Relaxed structures: P63/mmc SrCuAs(10-10) on Fm-3m MgO(100)

1 cell of SrCuAs(10-10) on 4 of MgO(100), with [1-210] along [001]; the film is strained by −1.4% and −1.7% in the plane and +0.8% along its normal. The learned potential PET-MAD placed the film on the substrate, for up to three pairs of terminations. DFT then relaxed up to 6 Å on each side of the interface, with the rest of the substrate held and the rest of the film rigid, and the same atoms of each slab alone.

The interface (12 As, 12 Cu, 36 Mg, 36 O and 12 Sr atoms), relaxed in r2SCAN+rVV10:
108
Lattice="2.9591 2.9591 0 -5.9181 5.9181 0 0 0 56" pbc="T T F"
O 1.477 1.479 7.198
Mg -0.003 2.959 7.214
Mg 2.956 2.959 7.214
O -1.482 4.438 7.198
O 1.477 4.438 7.198
Mg -2.962 5.918 7.214
Mg -0.003 5.918 7.214
O -1.482 7.397 7.198
Mg 1.477 1.479 9.302
O -0.003 2.958 9.321
O 2.956 2.958 9.321
Mg -1.482 4.439 9.302
Mg 1.477 4.439 9.302
O -2.962 5.918 9.321
O -0.003 5.918 9.321
Mg -1.482 7.397 9.302
O 1.478 1.479 11.414
Mg -0.002 2.959 11.397
Mg 2.957 2.959 11.397
O -1.481 4.438 11.414
O 1.478 4.438 11.414
Mg -2.961 5.918 11.397
Mg -0.002 5.918 11.397
O -1.481 7.397 11.414
O 0 0 13.497
Mg -1.48 1.48 13.497
Mg 1.48 1.48 13.497
O -2.959 2.959 13.497
O 0 2.959 13.497
Mg -4.439 4.439 13.497
Mg -1.479 4.439 13.497
O -2.959 5.918 13.497
Mg 0 0 15.589
O -1.48 1.48 15.589
O 1.48 1.48 15.589
Mg -2.959 2.959 15.589
Mg 0 2.959 15.589
O -4.439 4.439 15.589
O -1.479 4.439 15.589
Mg -2.959 5.918 15.589
O 0 0 17.681
Mg -1.48 1.48 17.681
Mg 1.48 1.48 17.681
O -2.959 2.959 17.681
O 0 2.959 17.681
Mg -4.439 4.439 17.681
Mg -1.479 4.439 17.681
O -2.959 5.918 17.681
Mg 0 0 19.781
O -1.479 1.48 19.779
Mg -2.959 2.959 19.781
Mg 0 2.959 19.782
O -4.438 4.439 19.783
O -1.48 4.44 19.78
Mg -2.959 5.918 19.785
O -4.437 7.396 19.78
Mg -1.479 1.48 21.875
O -2.959 2.96 21.879
O 0 2.959 21.872
Mg -4.438 4.439 21.882
Mg -1.484 4.444 21.889
O -5.917 5.917 21.878
O -2.959 5.918 21.894
Mg -4.433 7.393 21.889
Mg -0.024 0.025 23.958
O -1.479 1.479 24.029
O 1.468 1.492 23.967
Mg -2.934 2.935 23.958
Mg 0.001 2.959 23.965
O -4.438 4.439 24.011
O -1.467 4.427 23.969
Mg -2.959 5.918 24.061
Cu -4.44 4.444 26.066
As -2.963 5.926 27.112
Sr -0.007 0.011 28.325
Sr -2.961 2.966 28.331
As -0.004 2.967 29.502
Cu -2.964 5.927 29.543
Cu -1.483 1.488 30.767
As -4.443 4.447 30.765
Sr 1.472 1.491 31.992
Sr -1.48 4.444 31.993
As -1.483 1.488 33.218
Cu -4.444 4.446 33.218
Cu -0.005 2.968 34.456
As -2.964 5.927 34.456
Sr -0.005 0.01 35.689
Sr -2.964 2.966 35.689
As -0.003 2.968 36.922
Cu -2.964 5.926 36.921
Cu -1.485 1.488 38.16
As -4.444 4.448 38.159
Sr 1.475 1.489 39.392
Sr -1.484 4.446 39.393
As -1.483 1.488 40.625
Cu -4.444 4.446 40.625
Cu -0.005 2.968 41.863
As -2.964 5.927 41.863
Sr -0.005 0.01 43.095
Sr -2.964 2.966 43.096
As -0.004 2.966 44.337
Cu -2.964 5.928 44.316
Cu -1.486 1.487 45.562
As -4.443 4.447 45.589
Sr -1.506 4.465 46.741
Sr -4.42 7.385 46.747
As -1.478 1.484 48.015
Cu -0.007 2.972 48.889

The strained slab of P63/mmc SrCuAs(10-10) alone (12 As, 12 Cu and 12 Sr atoms), relaxed in r2SCAN+rVV10:
36
Lattice="2.9591 2.9591 0 -5.9181 5.9181 0 0 0 35.84" pbc="T T F"
Cu -4.442 4.452 6.584
As -2.962 5.931 7.443
Sr -0.018 0.028 8.704
Sr -2.948 2.957 8.704
As -0.003 2.972 9.889
Cu -2.962 5.931 9.891
Cu -1.483 1.493 11.146
As -4.442 4.452 11.127
Sr 1.474 1.495 12.361
Sr -1.481 4.451 12.362
As -1.482 1.494 13.589
Cu -4.442 4.452 13.588
Cu -0.004 2.974 14.827
As -2.963 5.933 14.826
Sr -0.004 0.016 16.059
Sr -2.963 2.972 16.06
As -0.002 2.974 17.293
Cu -2.963 5.932 17.292
Cu -1.483 1.494 18.53
As -4.443 4.454 18.53
Sr 1.476 1.495 19.763
Sr -1.483 4.452 19.763
As -1.482 1.494 20.996
Cu -4.442 4.452 20.995
Cu -0.004 2.974 22.234
As -2.963 5.933 22.233
Sr -0.004 0.016 23.466
Sr -2.963 2.972 23.467
As -0.003 2.972 24.708
Cu -2.963 5.934 24.686
Cu -1.485 1.492 25.933
As -4.441 4.453 25.959
Sr -1.505 4.471 27.111
Sr -4.419 7.391 27.117
As -1.477 1.49 28.385
Cu -0.006 2.978 29.26
